Relaxed structures: TiPtGe

Biaxial strain was applied to TiPtGe in the (001) plane. Positive strain is tensile. The atoms and the rest of the lattice relaxed, so that the only stress is the imposed one.

TiPtGe (Pnma), -0.75% biaxial strain in the (001) plane, relaxed in r2SCAN (VASP):
{"group": "Pnma", "cell": {"a": 6.36, "b": 3.853, "c": 7.567}, "sites": [["Ge", "4c", 0.2451, 0.25, 0.1214], ["Pt", "4c", 0.1466, 0.25, 0.434], ["Ti", "4c", 0.0326, 0.25, 0.8185]]}

TiPtGe (Pnma), -0.75% biaxial strain in the (001) plane, relaxed in PBEsol (Quantum ESPRESSO):
{"group": "Pnma", "cell": {"a": 6.286, "b": 3.836, "c": 7.531}, "sites": [["Ge", "4c", 0.2428, 0.25, 0.1218], ["Pt", "4c", 0.1467, 0.25, 0.4357], ["Ti", "4c", 0.034, 0.25, 0.8169]]}

TiPtGe (Pnma), -1.5% biaxial strain in the (001) plane, relaxed in r2SCAN (VASP):
{"group": "Pnma", "cell": {"a": 6.312, "b": 3.824, "c": 7.617}, "sites": [["Ge", "4c", 0.2451, 0.25, 0.1217], ["Pt", "4c", 0.1473, 0.25, 0.4327], ["Ti", "4c", 0.0337, 0.25, 0.819]]}

TiPtGe (Pnma), -1.5% biaxial strain in the (001) plane, relaxed in PBEsol (Quantum ESPRESSO):
{"group": "Pnma", "cell": {"a": 6.239, "b": 3.807, "c": 7.58}, "sites": [["Ge", "4c", 0.2425, 0.25, 0.122], ["Pt", "4c", 0.1473, 0.25, 0.4343], ["Ti", "4c", 0.0351, 0.25, 0.8171]]}

TiPtGe (Pnma), -2.25% biaxial strain in the (001) plane, relaxed in r2SCAN (VASP):
{"group": "Pnma", "cell": {"a": 6.264, "b": 3.794, "c": 7.67}, "sites": [["Ge", "4c", 0.2452, 0.25, 0.122], ["Pt", "4c", 0.1479, 0.25, 0.4313], ["Ti", "4c", 0.0347, 0.25, 0.8196]]}

TiPtGe (Pnma), -2.25% biaxial strain in the (001) plane, relaxed in PBEsol (Quantum ESPRESSO):
{"group": "Pnma", "cell": {"a": 6.191, "b": 3.778, "c": 7.63}, "sites": [["Ge", "4c", 0.2423, 0.25, 0.1222], ["Pt", "4c", 0.1479, 0.25, 0.433], ["Ti", "4c", 0.0363, 0.25, 0.8174]]}

TiPtGe (Pnma), -2.25% biaxial strain in the (001) plane, other dimensions held, relaxed in r2SCAN (VASP):
{"group": "Pnma", "cell": {"a": 6.264, "b": 3.794, "c": 7.519}, "sites": [["Ge", "4c", 0.2435, 0.25, 0.1219], ["Pt", "4c", 0.147, 0.25, 0.4339], ["Ti", "4c", 0.0339, 0.25, 0.8184]]}

TiPtGe (Pnma), -2.25% biaxial strain in the (001) plane, other dimensions held, relaxed in PBEsol (Quantum ESPRESSO):
{"group": "Pnma", "cell": {"a": 6.191, "b": 3.778, "c": 7.485}, "sites": [["Ge", "4c", 0.241, 0.25, 0.1222], ["Pt", "4c", 0.1471, 0.25, 0.4353], ["Ti", "4c", 0.0353, 0.25, 0.8166]]}
